Relaxed structures from a DFT study of the aqueous equilibrium [Ru(OH)(H2O)5]²⁺ ⇌ [Ru(OH)2(H2O)4]⁺ + H⁺

They can include metastable forms and fragments. Learned potentials proposed many of the starting structures.

A dissolved species (11 H, 6 O and 1 Ru atoms, charge +2, doublet), relaxed in B3LYP-D4 in a continuum of water:
18
pbc="F F F"
Ru 0.083 -0.096 -0.031
O 0.352 0.188 2.032
O -0.252 1.922 -0.291
O 1.95 0.063 -0.411
O 0.21 -2.137 0.254
O -2.006 -0.313 0.313
O -0.205 -0.468 -2.079
H 1.228 -0.08 2.363
H 0.232 1.107 2.329
H -0.03 2.27 -1.173
H 0.168 2.515 0.357
H 2.46 0.327 0.375
H 0.787 -2.435 0.98
H 0.461 -2.652 -0.533
H -2.599 -0.192 -0.447
H -2.389 0.195 1.048
H -0.994 -0.044 -2.458
H 0.543 -0.17 -2.627

A dissolved species (11 H, 6 O and 1 Ru atoms, charge +2, doublet), relaxed in B3LYP-D4 in a continuum of water:
18
pbc="F F F"
Ru 0.042 -0.112 0
O -1.335 1.413 -0.553
O 1.273 -1.519 0.407
O -0.205 0.412 2.02
O 0.289 -0.637 -2.021
O 1.529 1.31 -0.115
O -1.586 -1.375 0.067
H -1.312 1.716 -1.476
H -1.357 2.214 -0.001
H 1.5 -1.562 1.351
H -1.094 0.749 2.23
H -0.049 -0.314 2.651
H 1.077 -1.189 -2.17
H 0.38 0.118 -2.628
H 2.223 1.147 -0.779
H 1.984 1.514 0.722
H -1.749 -1.821 0.917
H -1.611 -2.063 -0.622

A dissolved species (11 H, 6 O and 1 Ru atoms, charge +2, doublet), relaxed in B3LYP-D4 in a continuum of water:
18
pbc="F F F"
Ru 0.108 0.169 0.116
O -1.112 0.332 1.819
O -1.232 -1.249 -0.723
O 1.283 1.431 0.944
O 1.259 0.057 -1.638
O -1 1.686 -0.739
O 1.153 -1.415 0.931
H -1.42 -0.516 2.184
H -0.667 0.788 2.556
H -2.17 -1.18 -0.476
H -1.205 -1.357 -1.689
H 2.08 1.59 0.41
H 1.908 -0.669 -1.644
H 1.771 0.863 -1.83
H -1.042 1.689 -1.711
H -1.915 1.769 -0.416
H 0.679 -1.93 1.608
H 1.52 -2.057 0.298

A dissolved species (11 H, 6 O and 1 Ru atoms, charge +2, doublet), relaxed in B3LYP-D4 in a continuum of water:
18
pbc="F F F"
Ru 0.133 0.05 -0.259
O -1.507 -0.783 -1.198
O -0.967 -0.034 1.557
O 1.077 0.177 -1.915
O -0.588 1.994 -0.602
O 1.72 0.879 0.768
O 0.933 -1.866 0.059
H -1.558 2.071 -0.6
H 1.548 1.745 1.177
H 1.591 -0.632 -2.082
H -1.185 0.809 1.99
H -1.77 -1.671 -0.894
H 1.418 -1.964 0.898
H -0.633 -0.626 2.253
H 0.274 -2.582 0.055
H -2.314 -0.237 -1.2
H -0.3 2.351 -1.461
H 2.129 0.32 1.452

A dissolved species (11 H, 6 O and 1 Ru atoms, charge +2, doublet), relaxed in B3LYP-D4 in a continuum of water:
18
pbc="F F F"
Ru -0.001 -0.12 0
O 0.787 1.769 -0.583
O -0.323 0.687 1.87
O -1.93 0.529 -0.526
O 1.925 -0.772 0.529
O 0.388 -0.732 -1.93
O -0.623 -1.85 0.528
H -0.377 -1.044 -2.445
H -1.59 -1.934 0.47
H 1.911 -1.589 1.06
H 1.651 2.019 -0.214
H -1.941 1.201 -1.23
H 0.171 0.277 2.602
H 2.44 -0.131 1.049
H -2.525 -0.178 -0.834
H -1.255 0.732 2.15
H 1.085 -1.406 -2.025
H 0.207 2.542 -0.473

A dissolved species (11 H, 6 O and 1 Ru atoms, charge +2, doublet), relaxed in B3LYP-D4 in a continuum of water:
18
pbc="F F F"
Ru 0.173 -0.086 -0.019
O 1.247 -1.339 -0.987
O 1.522 0.017 1.536
O -0.87 -1.589 1.013
O -0.962 1.375 1.027
O 1.266 1.436 -0.97
O -1.259 -0.076 -1.507
H 1.687 -0.809 2.025
H 1.649 1.157 -1.82
H -0.395 -2.437 1.074
H 0.946 -2.254 -0.855
H -2.141 -0.408 -1.263
H -1.873 1.141 1.276
H -1 2.268 0.643
H 2.393 0.39 1.311
H -1.394 0.779 -1.954
H 0.753 2.24 -1.164
H -1.739 -1.806 0.633

A dissolved species (11 H, 6 O and 1 Ru atoms, charge +2, doublet), relaxed in B3LYP-D4 in a continuum of water:
18
pbc="F F F"
Ru 0.02 0.147 -0.067
O 1.594 -0.478 -1.247
O -0.194 1.763 -1.065
O -1.313 -0.92 -1.288
O 1.428 1.163 1.118
O -1.538 0.641 1.198
O 0.297 -1.608 1.104
H -2.306 0.042 1.183
H 1.434 0.903 2.056
H -0.933 1.692 -1.694
H -0.048 -2.435 0.727
H -2.254 -0.775 -1.085
H 2.409 0.049 -1.157
H -1.221 -0.726 -2.238
H 1.201 -1.799 1.409
H -1.298 0.763 2.134
H 1.413 -0.551 -2.201
H 1.308 2.129 1.114

A dissolved species (11 H, 6 O and 1 Ru atoms, charge +2, doublet), relaxed in B3LYP-D4 in a continuum of water:
18
pbc="F F F"
Ru 0.02 0.209 -0.105
O 1.637 -0.325 -1.269
O -0.154 1.874 -1.031
O -1.238 -0.827 -1.431
O 1.36 1.181 1.191
O -1.583 0.66 1.114
O 0.251 -1.591 0.999
H -2.349 0.062 1.056
H 1.15 1.085 2.137
H -0.8 1.829 -1.755
H 0.051 -2.421 0.533
H -2.138 -0.983 -1.093
H 1.537 -1.138 -1.795
H -1.358 -0.396 -2.297
H 1.099 -1.727 1.455
H -1.376 0.76 2.061
H 2.489 -0.393 -0.801
H 1.404 2.14 1.029

A dissolved species with 12 outer waters (35 H, 18 O and 1 Ru atoms, charge +2, doublet), relaxed in B3LYP-D4 in a continuum of water:
54
pbc="F F F"
Ru 0.36 -0.088 0.405
O -0.779 0.339 2.142
O -1.179 -1.286 -0.331
O 1.825 1.022 1.121
O 1.415 -0.517 -1.353
O -0.507 1.547 -0.486
O 1.193 -1.734 1.313
H -1.349 -0.415 2.45
H -0.181 0.611 2.891
H -2.093 -1.044 -0.016
H -1.233 -1.282 -1.325
H 2.702 0.678 0.851
H 2.151 -1.156 -1.186
H 1.808 0.281 -1.797
H -0.565 1.549 -1.481
H -1.389 1.793 -0.104
H 0.55 -2.437 1.646
H 1.908 -2.161 0.784
O -3.69 -0.621 0.385
H -4.026 -0.722 -0.541
H -3.569 0.342 0.532
O 1.223 1.16 3.696
H 1.621 1.205 2.781
H 1.152 2.079 3.996
O -2.721 1.916 0.971
H -3.069 2.764 1.287
H -2.15 1.56 1.686
O -4.256 -0.979 -2.264
H -4.719 -0.257 -2.714
H -3.336 -0.954 -2.615
O 4.48 0.055 0.523
H 5.048 0.054 1.309
H 4.971 0.565 -0.141
O 2.215 1.738 -2.559
H 2.298 2.386 -1.807
H 3.023 1.813 -3.089
O -1.556 -1.009 -2.969
H -1.119 -0.146 -3.166
H -1.213 -1.643 -3.617
O -0.518 -3.474 2.256
H -0.773 -4.141 1.6
H -1.323 -2.92 2.394
O 2.279 3.261 -0.334
H 2.029 2.506 0.263
H 1.521 3.864 -0.315
O -2.519 -1.657 2.657
H -3.119 -1.436 1.91
H -3.066 -1.661 3.457
O -0.418 1.478 -3.15
H -0.824 2.194 -3.661
H 0.557 1.638 -3.165
O 3.258 -2.204 -0.356
H 3.777 -2.936 -0.72
H 3.893 -1.516 -0.044

A dissolved species with 12 outer waters (35 H, 18 O and 1 Ru atoms, charge +2, doublet), relaxed in B3LYP-D4 in a continuum of water:
54
pbc="F F F"
Ru 0.239 0.188 0.303
O -1.163 0.625 1.807
O -1.123 -1.034 -0.705
O 1.542 1.297 1.284
O 1.679 -0.177 -1.207
O -0.488 1.795 -0.728
O 0.888 -1.469 1.339
H -1.794 -0.109 2.036
H -0.691 0.871 2.645
H -2.092 -0.827 -0.601
H -0.914 -1.106 -1.669
H 2.45 1.05 1.042
H 1.226 -0.475 -2.037
H 2.199 0.647 -1.439
H -0.371 1.799 -1.719
H -1.461 1.981 -0.56
H 0.188 -2.148 1.562
H 1.648 -1.941 0.899
O -0.356 1.792 -3.406
H -1.112 2.241 -3.814
H 0.463 2.221 -3.777
O 0.533 1.453 3.738
H 1.113 1.422 2.93
H 0.865 0.754 4.321
O -3.671 -0.471 -0.138
H -3.607 -0.854 0.771
H -4.403 -0.926 -0.583
O -2.887 -1.382 2.282
H -2.28 -2.163 2.226
H -3.344 -1.442 3.135
O -3.076 2.196 -0.409
H -3.297 2.676 0.404
H -3.408 1.277 -0.266
O -0.218 -4.585 4.2
H 0.643 -5.026 4.115
H -0.825 -5.288 4.483
O 1.972 2.872 -4.188
H 2.466 2.593 -3.379
H 2.399 2.405 -4.922
O -0.973 -3.265 1.962
H -0.709 -3.799 2.757
H -1.132 -3.904 1.25
O -0.043 -0.864 -3.161
H -0.233 0.06 -3.461
H 0.018 -1.422 -3.951
O 1.972 3.704 0.111
H 1.15 4.082 -0.238
H 1.687 2.901 0.618
O 3.004 -2.311 -0.054
H 2.923 -3.129 -0.568
H 2.725 -1.593 -0.664
O 3.012 2.064 -1.785
H 2.695 2.735 -1.122
H 3.973 2.008 -1.669

A dissolved species with 12 outer waters (35 H, 18 O and 1 Ru atoms, charge +2, doublet), relaxed in B3LYP-D4 in a continuum of water:
54
pbc="F F F"
Ru 0.248 -0.502 -0.756
O -1.038 -0.904 0.867
O -1.209 -1.324 -2.009
O 1.58 0.263 0.484
O 1.532 -0.187 -2.387
O -0.627 1.314 -1.129
O 1.05 -2.387 -0.571
H -0.666 -1.64 1.414
H -1.189 -0.139 1.483
H -2.149 -1.083 -1.746
H -1.077 -1.048 -2.946
H 2.376 0.554 0.009
H 2.051 0.665 -2.308
H 1.009 -0.137 -3.222
H -0.054 2.122 -1.019
H -1.497 1.494 -0.661
H 0.777 -2.803 0.292
H 2.053 -2.4 -0.562
O -4.215 4.038 -0.327
H -5.165 3.986 -0.131
H -3.895 4.771 0.222
O -0.259 -5.314 3.172
H 0.335 -6.038 2.916
H -0.197 -5.281 4.14
O 0.866 2.388 1.883
H 1.182 1.553 1.424
H 1.514 2.578 2.578
O -1.526 1.249 2.419
H -1.745 1.135 3.356
H -0.672 1.752 2.381
O 0.344 -2.947 1.935
H 1.17 -2.562 2.304
H 0.158 -3.794 2.408
O -2.923 1.662 0.108
H -2.612 1.614 1.04
H -3.387 2.526 -0.005
O 0.934 3.42 -0.628
H 0.614 4.322 -0.785
H 0.951 3.286 0.352
O 3.676 -2.351 -0.2
H 3.554 -2.122 0.75
H 4.1 -3.223 -0.205
O 2.647 -1.476 2.227
H 3.067 -1.023 2.972
H 2.231 -0.764 1.665
O -3.641 -0.578 -1.289
H -3.476 0.212 -0.719
H -4.076 -1.225 -0.712
O 2.914 2.031 -1.937
H 2.275 2.649 -1.51
H 3.28 2.514 -2.693
O -0.315 -0.36 -4.407
H -0.156 -0.932 -5.176
H -0.722 0.445 -4.765
